Relaxed structures: P-3m1 CaMg2Bi2(10-11) on I41/a BaWO4(101)

3 cells of CaMg2Bi2(10-11) on 3 of BaWO4(101), with [1-10-1] along [1-3-1]; the film is strained by −3.1% and −3.1% in the plane and +1.8% along its normal. The learned potential PET-MAD placed the film on the substrate, for up to three pairs of terminations. DFT then relaxed up to 6 Å on each side of the interface, with the rest of the substrate held and the rest of the film rigid, and the same atoms of each slab alone.

The interface (24 Ba, 42 Bi, 21 Ca, 42 Mg, 96 O and 24 W atoms), relaxed in r2SCAN+rVV10:
249
Lattice="8.4136 6.8779 0 -8.4136 6.8779 0 0 0 60.48" pbc="T T F"
O -3.869 6.597 7.78
O 1.74 6.597 7.78
O 7.349 6.597 7.78
Ba -5.532 8.658 7.894
Ba 0.077 8.658 7.894
Ba 5.686 8.658 7.894
O -2.182 4.278 8.115
O 3.427 4.278 8.115
O 0.622 11.156 8.115
O 0.665 3.107 8.675
O -2.139 9.984 8.675
O 3.47 9.985 8.675
W -2.76 5.766 8.883
W 2.849 5.765 8.883
W 0.044 12.643 8.883
O -6.971 6.867 9.15
O -1.362 6.867 9.15
O 4.247 6.867 9.15
O -1.338 1.68 10.086
O -4.143 8.558 10.086
O 1.466 8.558 10.086
W -0.002 2.856 10.289
W -2.807 9.734 10.289
W 2.802 9.734 10.289
O -3.533 5.41 10.464
O 2.076 5.41 10.464
O -0.729 12.288 10.464
O -0.7 4.316 11.042
O 4.909 4.316 11.042
O 2.105 11.194 11.042
O 1.307 2.246 11.339
O -1.498 9.124 11.339
O 4.111 9.124 11.339
Ba -5.604 6.857 11.558
Ba 0.005 6.857 11.558
Ba 5.614 6.857 11.558
Ba -2.805 4.027 12.842
Ba 2.805 4.027 12.842
Ba 0 10.905 12.842
O -1.295 1.781 13.06
O -4.1 8.659 13.06
O 1.509 8.659 13.06
O -7.697 6.597 13.347
O -2.088 6.597 13.347
O 3.521 6.597 13.347
O -4.892 5.556 13.812
O 0.717 5.556 13.812
O 6.326 5.556 13.812
W 0 1.16 14.122
W -2.804 8.038 14.122
W 2.804 8.038 14.122
O 1.295 2.365 14.369
O -1.509 9.243 14.369
O 4.1 9.243 14.369
O -1.295 3.966 15.156
O 4.314 3.966 15.156
O 1.509 10.843 15.156
W -5.609 5.171 15.403
W 0 5.171 15.403
W 5.609 5.171 15.403
O -0.717 0.775 15.713
O -3.521 7.653 15.713
O 2.088 7.653 15.713
O -6.326 6.612 16.178
O -0.717 6.612 16.178
O 4.892 6.612 16.178
O -4.314 4.55 16.465
O 1.295 4.55 16.465
O -1.509 11.428 16.465
Ba -2.804 2.304 16.683
Ba 2.804 2.304 16.683
Ba 0 9.181 16.683
Ba -2.805 6.314 17.964
Ba 2.804 6.314 17.964
Ba 0 13.192 17.964
O -1.295 4.068 18.182
O 4.314 4.068 18.182
O 1.509 10.946 18.182
O 0.717 2.006 18.469
O -2.088 8.884 18.469
O 3.521 8.884 18.469
O -4.892 7.843 18.934
O 0.717 7.843 18.934
O 6.326 7.843 18.934
W 0 3.447 19.244
W -2.805 10.325 19.244
W 2.804 10.325 19.244
O -4.314 4.652 19.491
O 1.295 4.652 19.491
O -1.509 11.53 19.491
O -6.904 6.253 20.278
O -1.295 6.253 20.278
O 4.314 6.253 20.278
W -5.609 7.458 20.524
W 0 7.458 20.524
W 5.609 7.458 20.524
O -0.717 3.062 20.835
O -3.521 9.94 20.835
O 2.088 9.94 20.835
O 2.088 2.021 21.3
O -0.717 8.899 21.3
O 4.892 8.899 21.3
O -4.314 6.837 21.587
O 1.295 6.837 21.587
O 6.904 6.837 21.587
Ba -2.804 4.591 21.805
Ba 2.804 4.591 21.805
Ba 0 11.469 21.805
Ba -2.802 8.603 23.044
Ba 2.828 8.602 23.084
Ba -0.051 1.716 23.222
O -7.023 6.393 23.303
O -4.912 4.348 23.385
O 4.35 6.379 23.378
O -2.121 11.117 23.465
O -1.419 6.17 23.638
O 0.703 4.25 23.659
O 0.703 9.938 23.939
O 3.584 3.246 24.186
W -5.62 5.76 24.219
W 5.63 5.63 24.389
W 0.034 5.647 24.54
O -4.334 6.974 24.455
O 1.282 6.913 24.622
O 6.91 6.84 24.667
O -1.726 2.805 25.149
O -1.456 8.57 25.381
O 3.931 9.127 25.522
W -0.115 9.744 25.516
O 1.704 1.699 25.605
W 2.946 2.952 25.826
O -6.145 5.324 25.836
O 4.81 5.232 25.904
O -0.758 11.301 26.006
O -0.478 5.308 26.221
W -2.968 2.572 26.389
O 2.054 4.369 26.51
Ba -2.975 6.67 26.627
Ba 2.946 6.969 26.817
O 1.023 9.146 26.769
Ba -8.251 6.764 26.869
O -4.218 9.198 26.942
O 5.628 7.915 27.322
O -3.125 4.085 27.357
Mg 0.58 4.664 27.942
Mg 0.733 9.333 28.716
Bi -0.827 6.997 29.297
Ca -3.218 9.45 29.261
Bi -0.594 2.478 29.391
Bi -0.801 11.585 29.48
Ca 5.55 7.124 29.616
Ca -3.014 4.571 29.728
Bi 3.256 4.921 29.797
Bi -5.255 6.993 29.853
Bi 3.26 9.175 29.978
Mg 1.963 2.673 30.745
Mg -8.043 7.035 30.809
Mg 1.679 6.967 30.821
Mg 1.903 11.439 30.792
Mg -1.143 2.605 32.226
Mg -1.197 7.061 32.177
Mg -1.212 11.498 32.284
Bi 5.828 7.07 32.937
Bi -2.703 4.78 33.027
Bi -2.73 9.293 33.008
Ca 3.577 4.783 33.247
Ca -4.884 7.041 33.245
Ca 3.563 9.304 33.308
Bi 1.364 2.457 33.677
Bi 1.364 7.042 33.677
Bi 1.364 11.627 33.677
Mg -0.143 0.166 34.46
Mg -0.143 4.751 34.46
Mg -0.143 9.337 34.46
Mg -3.042 4.741 35.892
Mg 5.372 7.033 35.892
Mg -3.042 9.326 35.892
Bi 3.862 4.741 36.672
Bi -4.551 7.034 36.672
Bi 3.862 9.327 36.672
Ca 1.676 2.452 37.013
Ca 1.676 7.037 37.013
Ca 1.675 11.622 37.013
Bi -0.513 4.749 37.356
Bi 7.901 7.042 37.356
Bi -0.513 9.335 37.356
Mg -2.02 2.459 38.139
Mg -2.02 7.044 38.139
Mg -2.02 11.629 38.139
Mg 3.495 4.741 39.57
Mg -4.919 7.033 39.57
Mg 3.495 9.326 39.57
Bi 1.985 2.449 40.35
Bi 1.985 7.034 40.35
Bi 1.985 11.619 40.35
Ca -0.202 4.744 40.691
Ca 8.212 7.037 40.691
Ca -0.202 9.33 40.691
Bi -2.39 2.457 41.034
Bi -2.39 7.042 41.034
Bi -2.39 11.627 41.034
Mg -3.897 4.751 41.817
Mg 4.516 7.044 41.817
Mg -3.897 9.337 41.817
Mg 1.618 2.448 43.248
Mg 1.618 7.033 43.248
Mg 1.618 11.619 43.248
Bi 0.108 0.156 44.029
Bi 0.108 4.741 44.029
Bi 0.108 9.327 44.029
Ca -2.079 2.452 44.369
Ca -2.079 7.037 44.369
Ca -2.079 11.622 44.369
Bi -4.267 4.749 44.712
Bi 4.147 7.042 44.712
Bi -4.267 9.335 44.712
Mg 2.639 4.751 45.495
Mg -5.775 7.044 45.495
Mg 2.639 9.337 45.495
Mg -0.26 4.741 46.927
Mg 8.154 7.033 46.927
Mg -0.26 9.326 46.927
Bi -1.769 2.449 47.707
Bi -1.769 7.034 47.707
Bi -1.769 11.619 47.707
Ca -3.944 4.741 48.108
Ca 4.47 7.033 48.108
Ca -3.944 9.326 48.108
Bi 2.252 4.742 48.383
Bi -6.162 7.035 48.383
Bi 2.252 9.327 48.383
Mg 0.724 2.45 49.241
Mg 0.724 7.035 49.241
Mg 0.724 11.62 49.241
Mg -2.208 2.449 50.595
Mg -2.208 7.034 50.595
Mg -2.208 11.62 50.595
Bi -3.69 4.74 51.472
Bi 4.724 7.033 51.472
Bi -3.69 9.325 51.472
Ca 2.575 4.739 51.601
Ca -5.838 7.032 51.601
Ca 2.575 9.325 51.601
Bi 0.402 2.451 52.195
Bi 0.402 7.037 52.195
Bi 0.402 11.622 52.195
Mg -1.14 4.746 52.574
Mg 7.274 7.039 52.574
Mg -1.14 9.331 52.574

The strained slab of P-3m1 CaMg2Bi2(10-11) alone (42 Bi, 21 Ca and 42 Mg atoms), relaxed in r2SCAN+rVV10:
105
Lattice="8.4136 6.8779 0 -8.4136 6.8779 0 0 0 38.4" pbc="T T F"
Mg 0.737 4.751 7.324
Mg -7.677 7.044 7.323
Mg 0.737 9.336 7.324
Bi -0.814 2.458 7.703
Bi -0.814 7.043 7.703
Bi -0.814 11.629 7.703
Ca -2.967 4.75 8.329
Ca 5.447 7.043 8.329
Ca -2.966 9.336 8.329
Bi 3.302 4.751 8.388
Bi -5.112 7.044 8.388
Bi 3.302 9.336 8.388
Mg 1.823 2.458 9.303
Mg 1.823 7.043 9.303
Mg 1.823 11.629 9.303
Mg -1.116 2.459 10.669
Mg -1.116 7.044 10.669
Mg -1.116 11.629 10.67
Bi -2.64 4.751 11.513
Bi 5.774 7.044 11.513
Bi -2.64 9.336 11.513
Ca 3.556 4.751 11.791
Ca -4.857 7.044 11.791
Ca 3.557 9.336 11.791
Bi 1.378 2.46 12.186
Bi 1.378 7.045 12.186
Bi 1.378 11.63 12.186
Mg -0.129 0.169 12.969
Mg -0.129 4.755 12.969
Mg -0.129 9.34 12.969
Mg -3.028 4.744 14.4
Mg 5.386 7.037 14.4
Mg -3.028 9.329 14.4
Bi 3.876 4.745 15.181
Bi -4.537 7.037 15.181
Bi 3.876 9.33 15.181
Ca 1.69 2.455 15.521
Ca 1.69 7.04 15.521
Ca 1.69 11.626 15.521
Bi -0.499 4.753 15.864
Bi 7.915 7.045 15.864
Bi -0.499 9.338 15.864
Mg -2.006 2.462 16.647
Mg -2.006 7.047 16.647
Mg -2.006 11.632 16.647
Mg 3.509 4.744 18.079
Mg -4.905 7.037 18.079
Mg 3.509 9.329 18.079
Bi 1.999 2.452 18.859
Bi 1.999 7.037 18.859
Bi 1.999 11.622 18.859
Ca -0.188 0.162 19.2
Ca -0.188 4.748 19.2
Ca -0.187 9.333 19.2
Bi -2.376 2.46 19.543
Bi -2.376 7.045 19.543
Bi -2.376 11.63 19.543
Mg -3.883 4.755 20.326
Mg 4.53 7.047 20.326
Mg -3.883 9.34 20.326
Mg 1.632 2.451 21.757
Mg 1.632 7.037 21.757
Mg 1.632 11.622 21.757
Bi 0.122 0.159 22.537
Bi 0.122 4.745 22.537
Bi 0.122 9.33 22.537
Ca -2.064 2.455 22.878
Ca -2.064 7.04 22.878
Ca -2.064 11.626 22.878
Bi -4.253 4.753 23.221
Bi 4.161 7.045 23.221
Bi -4.253 9.338 23.221
Mg 2.653 4.755 24.004
Mg -5.761 7.047 24.004
Mg 2.653 9.34 24.004
Mg -0.245 4.744 25.435
Mg 8.168 7.037 25.435
Mg -0.245 9.329 25.435
Bi -1.755 2.452 26.216
Bi -1.755 7.037 26.216
Bi -1.755 11.622 26.216
Ca -3.93 4.744 26.617
Ca 4.484 7.037 26.617
Ca -3.93 9.329 26.617
Bi 2.266 4.745 26.891
Bi -6.147 7.038 26.891
Bi 2.266 9.331 26.891
Mg 0.738 2.453 27.75
Mg 0.738 7.038 27.75
Mg 0.738 11.623 27.75
Mg -2.194 2.452 29.103
Mg -2.194 7.038 29.103
Mg -2.194 11.623 29.103
Bi -3.676 4.743 29.98
Bi 4.738 7.036 29.98
Bi -3.676 9.329 29.98
Ca 2.589 4.742 30.11
Ca -5.824 7.035 30.11
Ca 2.589 9.328 30.11
Bi 0.416 2.455 30.703
Bi 0.416 7.04 30.703
Bi 0.416 11.625 30.703
Mg -1.126 4.749 31.082
Mg 7.288 7.042 31.082
Mg -1.126 9.334 31.082
